Relaxed surfaces of LiZn2GaS4 (I-42m)

Miller indices refer to the conventional cell with roughly a = 5.5 Å, c = 10.7 Å. A slab's termination, or an adsorbate's site, needn't be the most stable one. Unless it was free, the lattice is the bulk crystal's, which may come from another functional.

A (102) slab with H added as an adsorbate (4 Ga, 1 H, 4 Li, 16 S and 8 Zn atoms, net moment 0.8 μB), relaxed in RPBE with the first 16 atoms held:
33
Lattice="5.5778 0 0 0 15.5366 0 0 0 19.9604" pbc="T T F"
S 3.95 11.618 5.523
S 4.283 7.784 5.636
S 4.245 3.693 5.748
S 4.073 15.398 5.758
Li 3.002 5.804 6.007
Zn 3.062 9.55 6.258
Ga 3.028 13.452 6.295
Zn 3.024 1.897 6.378
Li 5.485 11.457 7.502
Zn 5.405 7.6 7.637
Zn 5.536 15.459 7.634
Ga 5.459 3.84 7.674
S 1.253 1.863 7.848
S 1.279 5.674 7.757
S 1.358 9.54 7.845
S 1.33 13.499 7.795
S 4.133 3.737 9.622
S 4.05 11.463 9.62
S 4.211 15.315 9.644
S 4.048 7.629 9.683
Zn 2.666 5.676 9.764
Ga 2.686 9.536 9.796
Li 2.691 1.658 9.924
Zn 2.734 13.496 9.854
Zn 0.264 11.502 11.107
Zn 0.29 3.535 11.212
Li 0.136 7.665 11.45
S 1.272 5.543 11.62
S 1.452 9.628 11.701
S 1.33 13.445 11.706
Ga 5.42 15.287 11.697
S 1.221 1.604 11.857
H 4.388 15.113 12.857

A (102) slab with H added as an adsorbate (4 Ga, 1 H, 4 Li, 16 S and 8 Zn atoms, net moment 1 μB), relaxed in RPBE with the first 16 atoms held:
33
Lattice="5.5778 0 0 0 15.5366 0 0 0 19.9604" pbc="T T F"
S 3.95 11.618 5.523
S 4.283 7.784 5.636
S 4.245 3.693 5.748
S 4.073 15.398 5.758
Li 3.002 5.804 6.007
Zn 3.062 9.55 6.258
Ga 3.028 13.452 6.295
Zn 3.024 1.897 6.378
Li 5.485 11.457 7.502
Zn 5.405 7.6 7.637
Zn 5.536 15.459 7.634
Ga 5.459 3.84 7.674
S 1.253 1.863 7.848
S 1.279 5.674 7.757
S 1.358 9.54 7.845
S 1.33 13.499 7.795
S 4.101 3.734 9.622
Zn 2.734 5.705 9.643
S 4.076 11.464 9.624
S 4.206 15.34 9.649
S 4.057 7.644 9.71
Ga 2.689 9.565 9.78
Zn 2.755 13.501 9.844
Li 2.644 1.629 9.947
Zn 0.286 11.519 11.119
Zn 0.195 3.407 11.172
Li 0.119 7.796 11.433
S 1.197 5.56 11.56
S 1.496 9.648 11.72
S 1.382 13.433 11.738
Ga 5.46 15.309 11.733
S 1.285 1.682 11.999
H 2.051 5.327 12.583

A (102) slab (4 Ga, 4 Li, 16 S and 8 Zn atoms), relaxed in RPBE with the first 16 atoms held:
32
Lattice="5.5778 0 0 0 15.5366 0 0 0 19.9604" pbc="T T F"
S 3.95 11.618 5.523
S 4.283 7.784 5.636
S 4.245 3.693 5.748
S 4.073 15.398 5.758
Li 3.002 5.804 6.007
Zn 3.062 9.55 6.258
Ga 3.028 13.452 6.295
Zn 3.024 1.897 6.378
Li 5.485 11.457 7.502
Zn 5.405 7.6 7.637
Zn 5.536 15.459 7.634
Ga 5.459 3.84 7.674
S 1.253 1.863 7.848
S 1.279 5.674 7.757
S 1.358 9.54 7.845
S 1.33 13.499 7.795
S 4.147 3.753 9.615
S 4.04 11.43 9.612
S 4.068 7.619 9.705
S 4.119 15.332 9.664
Zn 2.617 5.693 9.825
Ga 2.671 9.452 9.785
Zn 2.747 13.371 9.828
Li 2.696 1.837 9.963
Zn 0.236 11.396 11.077
Zn 0.273 3.742 11.202
Ga 0.24 15.377 11.164
Li 0.214 7.491 11.453
S 1.457 9.601 11.712
S 1.284 13.431 11.703
S 1.492 5.509 11.825
S 1.16 1.674 11.94
